Relaxed point defects in Zr2TiN3 (Immm)

Each is one defect in a periodic cell, named by the atoms that it adds and removes. Nearby atoms may have rearranged, and its site needn't be the most stable one. Unless it was free, the lattice is the bulk crystal's, which may come from another functional.

O in place of one N atom (N26OTi9Zr18), relaxed in r2SCAN:
54
Lattice="0 0 9.5029 9.5112 0 0 -4.7556 6.7406 -4.7514" pbc="T T T"
Zr 1.585 2.245 -1.562
Zr -1.574 2.262 -1.559
Zr 4.744 2.262 -1.559
N -1.595 4.506 -1.53
N 1.585 4.494 -1.516
N 4.766 4.506 -1.53
Ti 6.341 0 0.034
N 0.006 2.223 0.013
N 3.164 2.223 0.013
N 6.341 2.245 -0.007
Ti -3.17 4.496 0.008
Ti -0.018 4.459 -0.022
Ti 3.188 4.459 -0.022
N 4.732 0 1.526
N 7.95 0 1.526
N -1.579 4.496 1.522
N 1.585 4.489 1.52
N 4.75 4.496 1.522
O 1.585 0 1.557
Zr 4.759 2.248 1.569
Zr 7.923 2.248 1.569
Zr 1.585 2.305 1.575
Zr 3.214 0 3.235
Zr 6.341 0 3.169
Zr 9.467 0 3.235
N 0.01 2.235 3.222
N 3.16 2.235 3.222
N 6.341 2.246 3.235
Zr -3.17 4.496 3.189
Zr -0.012 4.479 3.192
Zr 3.182 4.479 3.192
N 1.585 0 4.735
Ti -1.568 2.282 4.729
Ti 4.738 2.282 4.729
N 1.585 4.496 4.745
N 4.763 0 4.76
N 7.918 0 4.76
Ti 1.585 2.245 4.76
N -1.592 4.518 4.764
N 4.762 4.518 4.764
Zr 0.019 0 6.318
Zr 3.152 0 6.318
Zr 6.341 0 6.326
N -0.006 2.244 6.274
N 3.176 2.244 6.274
N 6.341 2.251 6.271
Zr 6.341 4.436 6.327
Zr 0.003 4.492 6.321
Zr 3.167 4.492 6.321
N 1.585 0 8.012
N 4.766 0 7.971
N 7.916 0 7.971
Ti 3.281 0 9.408
Ti 9.401 0 9.408

C in place of one N atom (CN26Ti9Zr18), relaxed in r2SCAN:
54
Lattice="0 0 9.5029 9.5112 0 0 -4.7556 6.7406 -4.7514" pbc="T T T"
Zr -1.584 2.246 -1.56
Zr 1.59 2.249 -1.559
Zr 4.763 2.246 -1.559
N -1.577 4.489 -1.527
N 1.59 4.493 -1.524
N 4.757 4.489 -1.527
Ti 3.196 0.001 0.002
Ti 6.345 0.002 0.001
Ti 9.495 0 0.002
N 0.004 2.25 0.001
N 3.176 2.25 0.001
N 6.346 2.259 0.002
Ti 0.015 4.489 0.002
Ti 3.164 4.489 0.003
Ti -3.166 4.585 0.001
N 1.59 0.003 1.517
N 4.77 0.003 1.516
N 7.92 0.003 1.516
N -1.577 4.489 1.53
N 1.59 4.493 1.527
N 4.757 4.489 1.53
Zr -1.583 2.246 1.563
Zr 1.59 2.249 1.562
Zr 4.762 2.246 1.562
Zr 0.001 0.002 3.186
Zr 3.179 0.003 3.187
Zr 6.346 0.002 3.181
N 0.001 2.256 3.224
N 3.179 2.257 3.224
N 6.345 2.252 3.228
Zr -3.166 4.498 3.193
Zr 0.008 4.5 3.192
Zr 3.172 4.5 3.192
C 1.59 0.002 4.753
N 4.772 0.003 4.753
N 7.919 0.003 4.753
Ti 1.589 2.16 4.752
Ti -1.591 2.258 4.754
Ti 4.771 2.259 4.754
N -1.579 4.496 4.753
N 1.59 4.486 4.754
N 4.76 4.496 4.753
Zr 0 0.002 6.319
Zr 3.179 0.002 6.32
Zr 6.346 0.002 6.326
N 0.001 2.257 6.282
N 3.179 2.257 6.282
N 6.345 2.252 6.278
Zr -3.165 4.497 6.314
Zr 0.007 4.5 6.314
Zr 3.173 4.5 6.314
N 1.59 0.003 7.989
N 4.769 0.003 7.99
N 7.921 0.003 7.99

B in place of one N atom (BN26Ti9Zr18), relaxed in r2SCAN:
54
Lattice="0 0 9.5029 9.5112 0 0 -4.7556 6.7406 -4.7514" pbc="T T T"
Zr -1.583 2.248 -1.56
Zr 1.59 2.247 -1.562
Zr 4.763 2.248 -1.559
N -1.572 4.484 -1.531
N 1.59 4.493 -1.523
N 4.752 4.484 -1.531
Ti 3.197 0.001 0.002
Ti 6.346 0.003 0.001
Ti 9.491 0 0.002
N 0.005 2.25 0.001
N 3.174 2.25 0.001
N 6.346 2.255 0.002
Ti 0.014 4.487 0.002
Ti 3.165 4.485 0.002
Ti -3.166 4.561 0.001
N 1.59 0.003 1.505
N 4.778 0.003 1.509
N 7.913 0.003 1.509
N -1.573 4.484 1.534
N 1.59 4.493 1.526
N 4.752 4.484 1.534
Zr -1.583 2.248 1.563
Zr 1.59 2.247 1.565
Zr 4.762 2.248 1.562
Zr 3.197 0.002 3.169
Zr 6.346 0.002 3.179
Zr 9.494 0.002 3.169
N -0.003 2.262 3.221
N 3.183 2.262 3.221
N 6.345 2.253 3.228
Zr -3.165 4.499 3.19
Zr 0.007 4.498 3.192
Zr 3.173 4.498 3.191
B 1.59 0.003 4.753
N 4.782 0.003 4.753
N 7.909 0.003 4.753
Ti 1.589 2.184 4.753
Ti -1.589 2.263 4.754
Ti 4.768 2.262 4.754
N -1.581 4.496 4.753
N 1.59 4.491 4.753
N 4.761 4.495 4.753
Zr 3.198 0.002 6.337
Zr 6.346 0.002 6.327
Zr 9.494 0.002 6.337
N -0.004 2.262 6.285
N 3.183 2.262 6.286
N 6.345 2.253 6.278
Zr -3.165 4.499 6.316
Zr 0.007 4.498 6.314
Zr 3.173 4.498 6.314
N 1.59 0.003 8.001
N 4.778 0.003 7.997
N 7.913 0.003 7.997

As in place of one N atom (AsN26Ti9Zr18), relaxed in r2SCAN:
54
Lattice="0 0 9.5029 9.5112 0 0 -4.7556 6.7406 -4.7514" pbc="T T T"
Zr -1.581 2.248 -1.559
Zr 4.751 2.248 -1.559
Zr 1.585 2.237 -1.548
N -1.577 4.485 -1.504
N 1.585 4.49 -1.514
N 4.748 4.485 -1.504
Ti 6.341 0 0.005
N 6.341 2.245 0.005
N -0.015 2.285 0.002
N 3.185 2.285 0.002
Ti -0.019 4.494 -0.015
Ti 3.189 4.494 -0.015
Ti 6.341 4.489 0.012
As 1.585 0 1.392
N 4.784 0 1.527
N 7.898 0 1.527
N -1.588 4.5 1.534
N 4.758 4.5 1.534
N 1.585 4.565 1.508
Zr -1.585 2.258 1.573
Zr 4.755 2.258 1.573
Zr 1.585 2.445 1.594
Zr 6.341 0 3.169
N -0.008 2.256 3.247
N 3.178 2.256 3.247
N 6.341 2.251 3.238
Zr -3.17 4.503 3.203
Zr -0.005 4.493 3.193
Zr 3.175 4.493 3.193
Zr 3.237 0 3.28
Zr 9.444 0 3.28
Ti -1.566 2.247 4.737
Ti 4.737 2.247 4.737
N 1.585 0 4.771
N 4.788 0 4.776
N 7.894 0 4.776
Ti 1.585 2.252 4.764
N -1.57 4.455 4.753
N 1.585 4.495 4.757
N 4.741 4.455 4.753
Zr 0.006 0 6.317
Zr 3.165 0 6.317
Zr 6.341 0 6.332
N 0.003 2.24 6.285
N 3.168 2.24 6.285
N 6.341 2.175 6.259
Zr 6.341 4.295 6.346
Zr 0 4.482 6.324
Zr 3.171 4.482 6.324
N 1.585 0 7.93
N 4.802 0 7.924
N 7.88 0 7.924
Ti 3.423 0 9.395
Ti 9.258 0 9.395

Si in place of one N atom (N26SiTi9Zr18), relaxed in r2SCAN:
54
Lattice="0 0 9.5029 9.5112 0 0 -4.7556 6.7406 -4.7514" pbc="T T T"
Zr -1.582 2.247 -1.562
Zr 1.585 2.239 -1.552
Zr 4.752 2.247 -1.562
N -1.57 4.476 -1.499
N 1.585 4.49 -1.518
N 4.741 4.476 -1.499
Ti 6.341 0 0.002
N 6.341 2.245 0.004
N -0.024 2.298 -0.008
N 3.194 2.298 -0.008
Ti -0.011 4.502 -0.007
Ti 3.181 4.502 -0.007
Ti 6.341 4.487 0.02
Si 1.585 0 1.405
N 4.798 0 1.524
N 7.884 0 1.524
N -1.587 4.499 1.534
N 4.757 4.499 1.534
N 1.585 4.552 1.515
Zr -1.586 2.258 1.572
Zr 4.757 2.258 1.572
Zr 1.585 2.399 1.581
Zr 3.215 0 3.242
Zr 6.341 0 3.175
Zr 9.466 0 3.242
N 6.341 2.251 3.234
Zr -3.17 4.502 3.2
Zr -0.004 4.493 3.189
Zr 3.174 4.493 3.189
N -0.015 2.265 3.253
N 3.185 2.265 3.253
Ti -1.574 2.239 4.744
Ti 4.745 2.239 4.744
N -1.562 4.443 4.743
N 4.732 4.443 4.743
N 1.585 0 4.776
N 4.78 0 4.772
N 7.902 0 4.772
Ti 1.585 2.253 4.771
N 1.585 4.495 4.755
Zr 0 0 6.32
Zr 3.171 0 6.32
Zr 6.341 0 6.336
N 0.002 2.241 6.286
N 3.169 2.241 6.286
N 6.341 2.188 6.266
Zr 6.341 4.342 6.332
Zr 0.001 4.483 6.323
Zr 3.169 4.483 6.323
N 1.585 0 7.916
N 4.79 0 7.938
N 7.892 0 7.938
Ti 3.371 0 9.427
Ti 9.311 0 9.427

S in place of one N atom (N26STi9Zr18), relaxed in r2SCAN:
54
Lattice="0 0 9.5029 9.5112 0 0 -4.7556 6.7406 -4.7514" pbc="T T T"
Zr 1.59 2.242 -1.552
Zr -1.571 2.253 -1.554
Zr 4.75 2.253 -1.554
N -1.579 4.492 -1.511
N 1.59 4.494 -1.514
N 4.758 4.491 -1.51
Ti 6.346 0.003 0.021
N 6.345 2.246 0.005
N 0 2.269 0.007
N 3.179 2.269 0.008
Ti -3.165 4.489 0.011
Ti -0.017 4.491 -0.017
Ti 3.198 4.493 -0.019
S 1.591 0.004 1.43
N 4.769 0.002 1.526
N 7.92 0.003 1.526
N -1.582 4.5 1.53
N 4.761 4.5 1.531
N 1.591 4.551 1.516
Zr -1.581 2.256 1.573
Zr 4.76 2.256 1.573
Zr 1.588 2.427 1.591
Zr 6.345 0.002 3.173
N 0.003 2.253 3.242
N 3.176 2.253 3.241
N 6.345 2.251 3.237
Zr -3.165 4.503 3.199
Zr -0.005 4.494 3.196
Zr 3.184 4.493 3.197
Zr 3.244 0.002 3.281
Zr 9.446 0.001 3.279
Ti -1.383 6.739 4.629
Ti -1.557 2.256 4.732
Ti 4.738 2.256 4.734
N 1.589 0.003 4.763
N 4.789 0.004 4.777
N 7.904 0.005 4.777
Ti 1.591 2.257 4.763
N -1.576 4.474 4.76
N 1.589 4.499 4.756
N 4.755 4.476 4.758
Zr 0.017 0.002 6.319
Zr 3.165 0.003 6.319
Zr 6.345 0.003 6.334
N 0.006 2.246 6.283
N 3.174 2.246 6.282
N 6.347 2.196 6.268
Zr 6.344 4.32 6.342
Zr 0.005 4.49 6.325
Zr 3.174 4.489 6.324
N 4.801 0.004 7.941
N 7.892 0.003 7.941
N 1.589 0.002 7.968
Ti 9.317 0.001 9.383

P in place of one N atom (N26PTi9Zr18), relaxed in r2SCAN:
54
Lattice="0 0 9.5029 9.5112 0 0 -4.7556 6.7406 -4.7514" pbc="T T T"
Zr -1.581 2.246 -1.56
Zr 1.585 2.239 -1.554
Zr 4.752 2.246 -1.56
N -1.575 4.481 -1.505
N 1.585 4.491 -1.518
N 4.746 4.481 -1.505
Ti 6.341 0 0.005
N 6.341 2.245 0.005
N -0.015 2.285 -0.004
N 3.185 2.285 -0.004
Ti -0.012 4.498 -0.01
Ti 3.183 4.498 -0.01
Ti 6.341 4.489 0.008
P 1.585 0 1.43
N 4.785 0 1.524
N 7.896 0 1.524
N -1.587 4.498 1.531
N 4.758 4.498 1.531
N 1.585 4.55 1.516
Zr -1.584 2.254 1.57
Zr 4.755 2.254 1.57
Zr 1.585 2.4 1.581
Zr 6.341 0 3.177
N 6.341 2.25 3.233
N -0.01 2.259 3.246
N 3.18 2.259 3.246
Zr -3.17 4.502 3.198
Zr -0.004 4.494 3.191
Zr 3.174 4.494 3.191
Zr 3.221 0 3.256
Zr 9.461 0 3.256
Ti -1.573 2.242 4.742
Ti 4.743 2.242 4.742
N -1.57 4.456 4.747
N 4.741 4.456 4.747
N 1.585 0 4.772
N 4.783 0 4.773
N 7.899 0 4.773
Ti 1.585 2.252 4.759
N 1.585 4.495 4.756
Zr 0.002 0 6.317
Zr 3.168 0 6.317
Zr 6.341 0 6.335
N 0.002 2.243 6.282
N 3.168 2.243 6.282
N 6.341 2.19 6.267
Zr 6.341 4.341 6.332
Zr -0.001 4.486 6.322
Zr 3.171 4.486 6.322
N 1.585 0 7.935
N 4.787 0 7.943
N 7.894 0 7.943
Ti 3.352 0 9.418
Ti 9.329 0 9.418

F in place of one N atom (FN26Ti9Zr18), relaxed in r2SCAN:
54
Lattice="0 0 9.5029 9.5112 0 0 -4.7556 6.7406 -4.7514" pbc="T T T"
Zr 1.59 2.248 -1.562
Zr -1.561 2.273 -1.555
Zr 4.74 2.273 -1.555
N -1.6 4.517 -1.532
N 1.59 4.498 -1.51
N 4.779 4.517 -1.532
N 0.017 2.204 0.025
N 3.162 2.205 0.025
N 6.345 2.247 -0.011
Ti -0.023 4.442 -0.034
Ti 3.203 4.442 -0.033
Ti -3.166 4.5 0.024
Ti 6.346 0.003 0.053
N 4.717 0.003 1.524
N 7.974 0.003 1.523
N -1.57 4.5 1.52
N 1.59 4.505 1.519
N 4.75 4.5 1.521
F 1.59 0.003 1.562
Zr -1.588 2.252 1.574
Zr 4.767 2.252 1.574
Zr 1.59 2.398 1.581
Zr 6.346 0.002 3.153
N 0.024 2.228 3.22
N 3.156 2.228 3.22
N 6.345 2.247 3.242
Zr -3.166 4.498 3.189
Zr -0.015 4.473 3.197
Zr 3.194 4.473 3.197
Zr 3.274 0.002 3.291
Zr 9.417 0.002 3.29
N 1.589 0.002 4.725
Ti -1.553 2.304 4.718
Ti 4.732 2.305 4.718
N 1.59 4.499 4.74
N 4.771 0.003 4.768
N 7.92 0.003 4.767
Ti 1.59 2.246 4.775
N -1.593 4.54 4.777
N 4.772 4.541 4.776
Zr 0.037 0.003 6.325
Zr 3.143 0.003 6.325
Zr 6.345 0.003 6.327
N -0.006 2.245 6.272
N 3.185 2.245 6.272
N 6.345 2.241 6.271
Zr 6.345 4.348 6.332
Zr 0.012 4.494 6.325
Zr 3.167 4.494 6.325
N 1.589 0.003 8.041
N 4.787 0.003 7.965
N 7.905 0.003 7.965
Ti 3.359 0.002 9.341
Ti 9.332 0.002 9.343

Cl in place of one N atom (ClN26Ti9Zr18), relaxed in r2SCAN:
54
Lattice="0 0 9.5029 9.5112 0 0 -4.7556 6.7406 -4.7514" pbc="T T T"
Zr 1.585 2.242 -1.555
Zr -1.569 2.255 -1.553
Zr 4.739 2.255 -1.553
N -1.593 4.498 -1.518
N 1.585 4.492 -1.515
N 4.764 4.498 -1.518
Ti 6.341 0 0.033
N 0.006 2.243 0.02
N 3.164 2.243 0.02
N 6.341 2.242 -0.001
Ti -0.031 4.48 -0.03
Ti 3.201 4.48 -0.03
Ti 6.341 4.481 0.021
Cl 1.585 0 1.412
N 4.739 0 1.521
N 7.943 0 1.521
N -1.584 4.497 1.527
N 4.754 4.497 1.527
N 1.585 4.551 1.514
Zr -1.589 2.254 1.574
Zr 4.759 2.254 1.574
Zr 1.585 2.47 1.597
Zr 6.341 0 3.161
N 0.008 2.242 3.233
N 3.162 2.242 3.233
N 6.341 2.248 3.237
Zr -3.17 4.499 3.197
Zr -0.016 4.486 3.198
Zr 3.187 4.486 3.198
Zr 3.272 0 3.311
Zr 9.41 0 3.311
Ti -1.555 2.261 4.722
Ti 4.725 2.261 4.722
N 1.585 0 4.75
N 4.783 0 4.779
N 7.898 0 4.779
Ti 1.585 2.259 4.772
N -1.591 4.497 4.771
N 1.585 4.498 4.751
N 4.762 4.497 4.771
Zr 0.021 0 6.321
Zr 3.149 0 6.321
Zr 6.341 0 6.33
N -0.001 2.243 6.278
N 3.172 2.243 6.278
N 6.341 2.19 6.266
Zr 6.341 4.271 6.349
Zr 0.003 4.487 6.325
Zr 3.167 4.487 6.325
N 4.808 0 7.933
N 7.873 0 7.933
N 1.585 0 8.003
Ti 3.405 0 9.33
Ti 9.276 0 9.33

H in place of one N atom (HN26Ti9Zr18), relaxed in r2SCAN:
54
Lattice="0 0 9.5029 9.5112 0 0 -4.7556 6.7406 -4.7514" pbc="T T T"
Zr 1.585 2.243 -1.55
Zr -1.589 2.256 -1.562
Zr 4.759 2.256 -1.562
N -1.568 4.486 -1.51
N 1.585 4.488 -1.535
N 4.739 4.486 -1.51
Ti 6.341 0 0.003
N -0.004 2.248 -0.008
N 3.175 2.248 -0.008
N 6.341 2.263 0.017
Ti -3.17 4.53 -0.035
Ti -0.007 4.473 -0.003
Ti 3.178 4.473 -0.003
H 1.585 0 1.516
N 4.782 0 1.52
N 7.899 0 1.52
N -1.599 4.489 1.528
N 1.585 4.492 1.514
N 4.769 4.489 1.528
Zr -1.569 2.24 1.566
Zr 4.739 2.24 1.566
Zr 1.585 2.258 1.582
Zr 3.187 0 3.2
Zr 6.341 0 3.178
Zr 9.494 0 3.2
N -0.017 2.255 3.241
N 3.187 2.255 3.241
N 6.341 2.253 3.216
Zr -3.17 4.498 3.201
Zr 0.004 4.484 3.189
Zr 3.167 4.484 3.189
Ti 1.585 2.21 4.716
Ti -1.578 2.268 4.749
Ti 4.748 2.268 4.749
N -1.581 4.492 4.744
N 4.751 4.492 4.744
N 1.585 0 4.776
N 4.763 0 4.762
N 7.918 0 4.762
N 1.585 4.477 4.769
Zr 0.002 0 6.321
Zr 3.168 0 6.321
Zr 6.341 0 6.327
N 6.341 2.249 6.265
N 0.013 2.252 6.279
N 3.157 2.252 6.279
Zr -0.017 4.5 6.318
Zr 3.187 4.5 6.318
Zr 6.341 4.483 6.333
N 1.585 0 7.978
N 4.77 0 7.968
N 7.911 0 7.968
Ti 3.231 0 9.466
Ti 9.451 0 9.466
